Relaxed structures: amorphous Si62Na31Ca7 oxide

A learned potential made each cell by melting and quenching, and DFT then relaxed it at 0 K.

A cell of the glass, with its volume free (Ca3Na12O59Si25), relaxed in r2SCAN+rVV10:
99
Lattice="11.1741 0 0 0 11.1741 0 0 0 11.1741" pbc="T T T"
Na 0.26 3.866 0.005
O 9.878 5.599 0.44
Si 8.376 5.935 0.769
Si 3.992 9.85 0.869
O 0.949 8.686 0.95
Ca 7.004 10.678 0.95
Na 6.872 3.064 1.081
O 2.343 6.368 1.207
O 8.147 7.491 1.281
O 4.564 2.685 1.442
O 4.455 0.044 1.596
Si 2.072 7.806 1.801
O 3.374 8.79 1.949
O 7.669 5.02 1.961
Na 3.117 4.31 2.168
Na 0.066 5.951 2.18
Si 5.039 1.443 2.322
O 0.859 3.829 2.258
O 6.626 1.214 2.404
Si 8.056 8.151 2.786
O 7.068 9.373 2.903
O 1.321 7.57 3.258
O 9.557 8.527 3.339
Si 7.266 5.363 3.494
O 10.244 2.389 3.645
Si 0.248 3.493 3.667
O 5.659 5.276 3.809
O 7.595 6.922 3.781
O 4.506 1.511 3.875
O 9.57 11.102 3.931
Na 7.088 0.068 4.243
O 10.775 4.889 4.331
O 8.017 4.315 4.415
Si 9.908 9.621 4.485
O 3.567 4.093 4.694
Si 9.726 1.35 4.771
O 1.289 2.955 4.81
Si 1.209 8 4.8
O 0.26 9.319 4.951
O 3.567 10.63 5.042
Si 5.04 4.57 5.141
Na 5.954 8.05 5.121
O 8.2 1.838 5.199
Si 4.293 0.866 5.321
O 2.672 8.232 5.396
O 5.966 3.339 5.61
Si 2.589 3.237 5.681
Si 7.623 3.315 5.667
O 0.673 6.774 5.735
Si 10.723 5.58 5.793
O 8.93 9.474 5.784
O 5.688 0.592 6.147
O 10.6 1.122 6.062
O 9.327 6.361 6.062
O 3.272 1.84 6.158
Si 3.371 9.494 6.201
O 4.809 5.634 6.353
O 4.742 8.93 6.758
O 8.195 3.87 7.006
O 2.368 4.139 7.009
O 11.045 4.599 7.026
O 6.888 6.843 7.131
Na 2.597 6.596 7.253
Si 8.483 6.668 7.392
Si 8.721 9.599 7.385
O 2.418 10.029 7.373
Ca 0.889 0.43 7.538
O 7.211 10.101 7.605
Si 6.197 0.241 7.694
Na 9.76 2.52 7.692
Si 5.535 6.099 7.757
O 8.933 8.112 8.005
Si 1.07 4.032 8.061
O 7.284 1.405 8.169
O 9.846 10.463 8.188
O 0.758 2.515 8.439
O 6.166 4.829 8.585
O 5.002 0.077 8.705
O 8.8 5.719 8.664
O 4.528 6.898 8.682
Ca 4.012 9.224 8.965
Si 7.616 4.793 9.31
O 1.27 5.059 9.259
O 1.692 8.257 9.619
Si 7.821 1.731 9.678
O 8.123 3.35 9.799
Na 10.971 6.71 9.811
O 9.362 1.139 9.867
Si 9.764 10.706 9.857
Na 2.916 6.269 10.234
Na 7.082 8.196 10.271
O 0.175 10.48 10.26
Na 4.531 1.414 10.507
O 8.658 9.866 10.61
O 7.342 5.695 10.691
Si 1.344 9.382 10.689
O 6.807 1.313 10.799
O 2.75 10.246 10.982
O 5.217 9.303 11.158

A cell of the glass, with its volume free (Ca3Na12O57Si24), relaxed in r2SCAN+rVV10:
96
Lattice="10.9238 0 0 0 10.9238 0 0 0 10.9238" pbc="T T T"
Si 7.436 3.344 0.004
O 9.858 6.092 0.015
O 6.899 8.239 0.19
O 10.645 3.641 0.534
O 8.284 2.112 0.721
O 9.498 8.483 0.824
O 7.334 4.579 1.125
O 2.409 6.492 1.101
O 1.661 1.674 1.233
Si 7.949 8.86 1.176
O 7.762 10.502 1.173
Si 2.261 0.203 1.343
Na 4.045 2.446 1.325
Na 5.222 9.693 1.28
O 4.811 5.497 1.363
Si 8.287 0.974 1.833
O 3.666 0.145 2.084
Si 6.11 4.912 2.115
Si 3.308 5.495 2.064
Na 8.91 5.935 2.092
O 1.049 10.25 2.084
O 2.752 4.055 2.237
O 9.781 0.826 2.407
Ca 0.75 3.311 2.446
Ca 0.682 7.924 2.711
O 7.738 8.371 2.742
O 5.719 3.527 2.871
O 7.248 1.336 3.024
O 6.717 6.021 3.132
O 5.13 8.22 3.206
Si 10.831 10.747 3.157
O 10.663 5.868 3.369
O 3.455 6.247 3.508
Si 6.598 7.59 3.567
O 2.489 8.674 3.833
O 10.284 9.422 3.807
Si 6.531 2.511 3.854
Si 3.744 7.759 4.032
O 0.591 0.889 4.236
Na 3.144 10.819 4.247
O 7.584 3.382 4.69
O 5.42 1.791 4.77
O 1.229 4.453 4.884
Si 10.869 5.532 4.931
O 6.798 7.665 5.169
O 3.182 2.857 5.629
O 9.686 4.565 5.599
O 4.193 7.784 5.619
Si 0.508 0.87 5.88
O 0.136 6.779 5.912
Na 9.877 8.815 5.911
Si 4.574 2.176 6.091
Si 1.802 3.567 6.109
Si 8.433 3.654 6.061
O 5.418 5.662 6.304
Si 5.626 7.278 6.308
O 1.815 10.907 6.296
O 0.712 2.394 6.382
O 10.11 0.173 6.477
O 4.261 0.681 6.694
O 8.715 2.264 6.769
Na 2.15 7.392 6.905
O 5.397 3.119 7.091
O 7.607 4.607 7.092
O 2.04 4.551 7.372
Si 2.851 0.312 7.524
Si 5.995 4.648 7.46
Na 9.542 6.064 7.625
Na 5.767 10.213 7.595
Si 9.124 0.922 7.676
O 5.966 7.972 7.677
O 7.842 0.003 7.959
O 3.052 9.777 8.252
O 2.539 1.508 8.476
O 10.029 1.286 8.92
O 5.585 5.018 8.912
Na 7.68 8.827 8.904
O 10.915 4.698 8.992
Si 1.656 4.769 8.955
O 9.676 7.906 8.987
O 2.094 6.346 9.228
Na 4.303 3.095 9.267
Si 3.537 9.816 9.838
O 8.506 4.025 9.885
Na 5.523 6.969 9.867
O 5.003 10.377 9.945
Na 6.887 0.667 9.969
Ca 0.896 1.93 10.034
O 2.315 3.8 9.98
Si 9.984 4.55 10.359
O 3.47 8.23 10.359
Si 10.145 7.647 10.461
O 6.043 2.699 10.579
Si 2.21 7.231 10.589
O 2.363 10.541 10.718
O 0.801 7.987 10.808

A cell of the glass, with its volume free (Ca3Na12O59Si25), relaxed in r2SCAN+rVV10:
99
Lattice="11.379 0 0 0 11.379 0 0 0 11.379" pbc="T T T"
O 8.477 1.182 0.035
O 9.676 3.434 0.01
Si 1.983 7.965 0.054
Si 4.877 4.533 0.33
Si 9.31 4.976 0.287
O 0.897 4.29 0.546
O 10.981 1.119 0.583
O 3.475 7.723 0.71
Si 9.693 2.01 0.856
O 3.4 4.753 0.896
O 5.311 0.944 1.145
O 0.959 8.558 1.112
Na 6.756 9.532 1.315
Si 2.163 3.813 1.449
O 2.425 2.269 1.478
O 5.897 4.171 1.542
Na 0.623 10.867 1.691
O 9.312 5.433 1.811
Na 10.75 7.119 1.884
O 5.827 7.651 1.981
Na 7.24 6.083 2.062
Si 4.278 7.752 2.136
O 9.251 2.298 2.373
Si 5.781 0.711 2.685
O 3.814 9.125 2.904
O 7.027 11.136 2.888
O 1.964 4.423 2.983
Si 5.94 3.782 3.14
O 3.534 6.623 3.087
O 6.082 2.171 3.391
Na 1.547 8.188 3.404
O 4.457 0.231 3.608
Na 2.671 1.919 3.664
O 4.449 4.136 3.738
Ca 9.465 4.21 3.701
Si 3.2 5.181 3.729
O 10.894 11.066 3.734
O 7.119 4.575 3.826
Ca 8.919 0.689 3.88
O 11.171 7.078 4.048
Si 3.671 10.25 4.033
O 2.067 10.582 3.954
Si 0.702 11.027 4.772
O 10.454 2.797 5.179
O 2.796 5.399 5.25
O 1.153 1.115 5.393
Si 10.653 6.69 5.5
O 4.071 9.751 5.505
O 9.467 5.614 5.557
Na 6.368 1.698 5.905
Na 7.236 5.449 5.872
O 0.466 9.984 5.98
O 8.271 0.516 6.098
Si 0.099 2.118 6.168
O 0.568 6.185 6.438
O 10.124 7.988 6.4
Si 2.17 6.187 6.509
O 2.828 7.657 6.55
O 7.351 3.443 6.889
Si 3.744 8.977 6.933
O 1.005 3.171 7.046
Na 9.586 3.993 7.097
Si 10.9 9.225 7.062
Si 9.245 0.371 7.336
O 10.623 1.253 7.269
O 9.685 10.182 7.587
O 5.059 8.605 7.734
O 2.587 5.233 7.775
O 2.806 9.982 7.81
Na 7.336 8.859 7.913
O 5.207 2.67 8.229
Si 6.65 3.535 8.297
Si 1.728 3.946 8.263
O 0.466 8.853 8.321
O 6.504 5.121 8.693
O 8.662 0.672 8.835
Si 1.667 9.805 8.973
O 2.696 2.935 9.092
O 0.6 4.462 9.303
Si 4.19 2.452 9.495
O 7.508 2.889 9.527
O 1.102 11.116 9.606
O 6.938 7.575 9.718
Si 7.764 1.369 9.993
Si 6.771 6.038 10.032
Ca 4.762 8.268 10.013
O 6.405 0.528 10.069
O 2.402 8.837 10.104
O 3.959 0.99 10.176
Na 10.41 11.233 10.165
O 4.873 3.341 10.645
Si 0.566 5.298 10.698
O 1.581 6.536 10.74
Na 1.562 1.476 10.874
O 5.37 5.873 10.925
O 10.45 5.878 10.888
O 7.899 5.383 10.977
Si 5.137 0.222 11.055
O 5.034 10.044 11.249

A cell of the glass, with its volume free (Ca2Na14O61Si26), relaxed in r2SCAN+rVV10:
103
Lattice="11.3691 0 0 0 11.3691 0 0 0 11.3691" pbc="T T T"
O 5.123 2.059 0.029
O 4.016 7.586 0.093
Si 10.41 8.894 0.175
O 8.798 9.056 0.219
Si 5.212 0.448 0.25
Si 8.165 0.954 0.346
O 11.21 1.442 0.458
O 6.555 7.847 0.475
O 6.811 0.183 0.641
O 3.425 3.879 0.721
O 8.968 5.824 0.716
Si 2.476 7.391 0.653
O 11.014 10.323 0.671
Na 1.299 3.238 0.891
O 0.131 5.233 0.86
Si 5.194 7.413 1.239
O 10.764 7.705 1.172
O 1.919 8.679 1.334
Na 2.145 10.847 1.308
O 5.27 5.728 1.438
O 4.32 11.18 1.374
Si 10.367 6.192 1.523
O 8.986 0.982 1.781
Si 3.845 4.998 1.785
O 2.689 6.16 1.796
Si 10.517 1.432 1.97
Na 7.312 5.112 2.274
O 10.554 2.983 2.488
O 4.973 8.066 2.658
O 0.095 0.509 2.937
Na 5.618 10.198 3.005
O 10.16 6.091 3.106
O 3.929 4.286 3.259
Na 2.738 8.182 3.363
O 1.451 3.507 3.497
Si 11.278 3.296 3.92
Si 2.798 3.93 4.377
O 7.085 5.421 4.372
Si 0.128 0.497 4.603
Si 10.529 6.073 4.712
O 10.889 2.01 4.841
Na 5.269 1.837 4.938
O 10.772 4.448 4.907
Na 5.267 6.911 4.925
O 0.512 6.853 5.055
O 5.887 10.934 5.133
O 1.607 0.53 5.231
O 3.185 2.584 5.193
O 10.585 10.682 5.168
O 2.513 5.163 5.32
O 3.009 7.755 5.477
O 9.263 6.381 5.652
Si 7.756 5.559 5.795
Si 1.962 6.642 5.945
O 7.432 1.468 6.082
Si 2.334 1.632 6.298
Si 6.912 11.263 6.289
O 8.254 4.011 6.395
O 8.28 10.338 6.357
Na 3.288 9.796 6.612
O 5.651 3.313 6.741
Si 9.823 10.811 6.653
Si 7.149 2.871 6.887
Ca 10.335 2.993 6.924
O 6.949 6.348 6.917
O 1.278 2.614 7.043
O 10.112 0.867 7.235
O 3.27 0.822 7.276
O 1.733 6.379 7.483
Na 8.382 8.037 7.483
O 10.364 9.639 7.676
O 6.3 11.191 7.817
Na 2.602 4.442 8.065
O 1.632 9.489 8.336
Na 4.996 1.815 8.398
O 4.562 9.223 8.416
O 7.489 2.561 8.483
Na 5.877 4.988 8.484
Na 2.922 7.735 8.837
Si 0.171 9.697 8.814
Si 5.685 10.168 8.95
Ca 0.884 2.193 9.256
O 10.042 2.897 9.251
Na 2.933 11.047 9.256
O 4.227 3.697 9.497
Si 8.514 3.059 9.646
O 6.981 9.427 9.649
O 0.207 11.254 9.608
O 8.12 4.653 9.828
O 10.515 5.952 9.948
O 8.2 7.194 9.884
O 1.222 4.229 10.019
O 10.929 8.756 10.02
O 5.065 11.202 10.087
Si 8.971 5.875 10.414
O 9.147 0.209 10.637
O 2.613 1.797 10.647
Si 0.588 5.527 10.618
O 1.634 6.78 10.743
Si 3.819 2.884 10.801
Si 7.567 8.43 10.752
Si 10.72 0.124 10.95
O 8.056 2.445 11.105

A cell of the glass, with its volume free (Ca3Na12O59Si25), relaxed in r2SCAN+rVV10:
99
Lattice="11.2439 0 0 0 11.2439 0 0 0 11.2439" pbc="T T T"
O 2.374 3.417 0.077
Na 0.952 5.177 0.368
Si 11.196 0.934 0.463
O 8.102 10.058 0.478
Na 8.495 6.047 0.713
O 8.215 3.073 0.922
Na 0.138 8.455 0.871
O 10.544 10.865 1.178
O 5.633 3.366 1.265
Si 2.178 2.582 1.406
O 0.709 1.869 1.541
O 3.347 1.461 1.568
O 3.47 5.778 1.821
Si 9.018 10.455 1.784
Si 7.069 3.666 1.924
O 8.413 0.659 2.257
O 4.731 10.733 2.279
O 7.342 5.143 2.446
Na 5.786 6.76 2.361
Na 3.193 8.754 2.628
Si 3.438 0.38 2.784
O 2.358 3.477 2.751
O 6.566 8.866 2.95
Si 2.721 5.031 3.014
O 0.979 8.222 2.956
O 9.347 9.515 3.016
O 2.142 10.771 2.954
O 7.152 2.675 3.343
Na 4.756 3.059 3.352
Si 5.736 10.114 3.414
O 1.283 5.657 3.504
Si 7.758 1.182 3.634
Ca 0.193 10.17 3.763
O 6.599 0.13 4.051
Si 1.339 7.184 4.085
O 3.905 1.205 4.17
O 3.683 4.902 4.377
O 2.931 7.356 4.521
O 4.627 9.633 4.544
Na 7.261 4.941 4.726
O 5.609 6.732 4.735
O 8.884 1.254 4.825
Ca 7.52 8.246 4.98
Si 4.122 6.348 5.078
O 0.392 7.368 5.392
Si 3.702 1.283 5.793
O 8.386 6.444 5.917
O 0.709 10.627 5.864
O 2.133 1.717 6.027
Si 4.871 9.745 6.16
Si 9.291 1.079 6.387
O 6.427 9.641 6.44
O 4.552 2.492 6.476
O 4.134 11.167 6.539
Si 0.968 0.723 6.634
O 10.8 1.602 6.703
O 3.814 6.099 6.684
Na 2.68 4.097 6.839
O 9.157 10.776 6.841
Si 11.238 7.421 6.943
O 4.056 8.636 7.028
O 8.87 4.189 7.232
O 10.031 8.467 7.225
O 8.15 1.75 7.324
Si 8.93 5.816 7.251
O 10.569 6.025 7.442
O 6.412 3.689 7.793
Si 4.305 7.226 7.778
O 1.253 7.701 7.882
Si 9.636 9.799 8.028
Si 5.037 2.825 8.086
Si 7.917 3.189 8.052
Na 6.726 11.136 8.085
O 1.589 0.532 8.173
O 5.826 6.956 8.179
O 8.262 6.323 8.675
O 3.898 3.726 8.765
O 10.873 10.277 8.938
O 5.378 1.525 8.962
O 3.427 7.178 9.147
O 8.435 9.679 9.104
Si 1.116 10.732 9.318
Si 6.812 6.642 9.435
Si 1.939 7.835 9.367
O 8.275 3.028 9.61
O 2.08 9.469 9.587
Na 2.956 1.854 9.746
Na 10.402 6.363 9.742
O 6.961 8.026 10.33
O 6.364 5.526 10.461
O 1.16 7.124 10.534
Si 8.317 8.894 10.581
O 1.104 0.376 10.682
O 10.11 1.801 10.9
Si 9.257 3.209 10.922
Na 6.39 1.706 11.023
O 10.091 4.549 10.986
Ca 4.366 4.662 11.018
O 9.518 7.955 10.998

A cell of the glass, with its volume free (Ca3Na12O57Si24), relaxed in r2SCAN+rVV10:
96
Lattice="11.306 0 0 0 11.306 0 0 0 11.306" pbc="T T T"
Na 8.179 3.653 0
Si 7.501 6.822 0.111
Na 3.028 8.817 0.175
O 6.545 9.901 0.21
O 2.658 11.243 0.314
Na 6.811 1.005 0.51
Na 4.435 3.175 0.578
O 8.407 5.755 0.821
Si 1.737 1.066 1.113
O 6.693 7.541 1.433
O 1.173 9.026 1.385
Si 6.301 9.102 1.609
O 6.409 3.35 1.671
Na 0.441 6.919 1.733
O 2.659 2.141 1.808
O 4.705 9.183 2.003
O 0.719 0.234 2.144
Si 1.191 10.015 2.61
O 7.508 1.108 2.723
Ca 7.472 5.625 2.848
O 7.117 9.83 2.796
Si 7.234 2.76 2.9
Na 10.226 1.852 3.081
O 8.594 3.604 3.07
O 2.707 10.45 3.226
Si 4.238 9.985 3.356
O 5.14 0.041 3.493
Si 6.827 11.223 3.646
Ca 2.952 1.674 3.926
O 1.299 6.834 3.901
O 0.405 9.412 3.906
O 0.917 2.4 4.313
O 6.412 2.771 4.322
O 8.552 6.632 4.515
O 4.483 9.086 4.667
Si 0.923 8.092 4.777
O 3.855 3.38 4.923
Na 9.579 4.594 4.95
Na 2.138 4.902 4.873
O 7.299 11.189 5.134
O 5.797 5.144 5.244
O 9.771 2.355 5.376
Si 5.375 3.516 5.384
Si 0.037 2.369 5.631
O 2.122 8.717 5.741
O 11.101 7.713 5.898
O 3.962 6.868 6.008
Si 8.121 7.065 5.971
Si 3.683 8.474 5.954
O 6.534 7.472 6.091
Ca 7.745 1.747 6.322
Si 5.447 6.282 6.345
O 0.442 3.8 6.459
O 0.463 1.152 6.66
O 5.862 2.988 6.788
O 8.792 8.341 6.763
O 8.369 5.741 6.942
Na 6.773 9.913 6.905
Si 10.381 8.537 7.074
O 10.757 10.088 7.051
O 4.311 9.163 7.279
Si 10.886 0.253 7.668
O 5.47 5.9 7.899
O 9.435 0.884 7.959
Si 11.303 3.997 8.006
O 9.682 3.822 8.068
O 6.926 0.677 8.18
Si 8.621 5.014 8.366
O 0.462 5.476 8.511
O 10.809 7.981 8.535
Na 5.373 2.266 8.8
Si 4.512 8.973 8.916
O 0.671 2.913 8.968
O 7.286 4.418 9.047
O 0.364 0.214 9.109
Si 8.219 0.689 9.116
O 6.181 9.023 9.052
Si 5.834 5.212 9.338
O 2.712 1.361 9.447
Na 2.815 5.782 9.431
O 9.381 5.985 9.416
Si 10.911 6.594 9.419
O 3.775 7.761 9.587
O 3.967 10.341 9.601
O 8.441 10.404 9.639
Si 1.125 1.55 9.685
O 4.654 4.318 9.862
Si 7.325 9.374 10.148
O 8.34 1.661 10.35
Si 3.686 0.409 10.396
O 6.32 6.325 10.433
O 8.193 8.102 10.668
Na 11.197 9.275 10.718
O 4.931 1.236 10.833
O 0.305 6.906 10.781
O 0.76 1.691 11.26
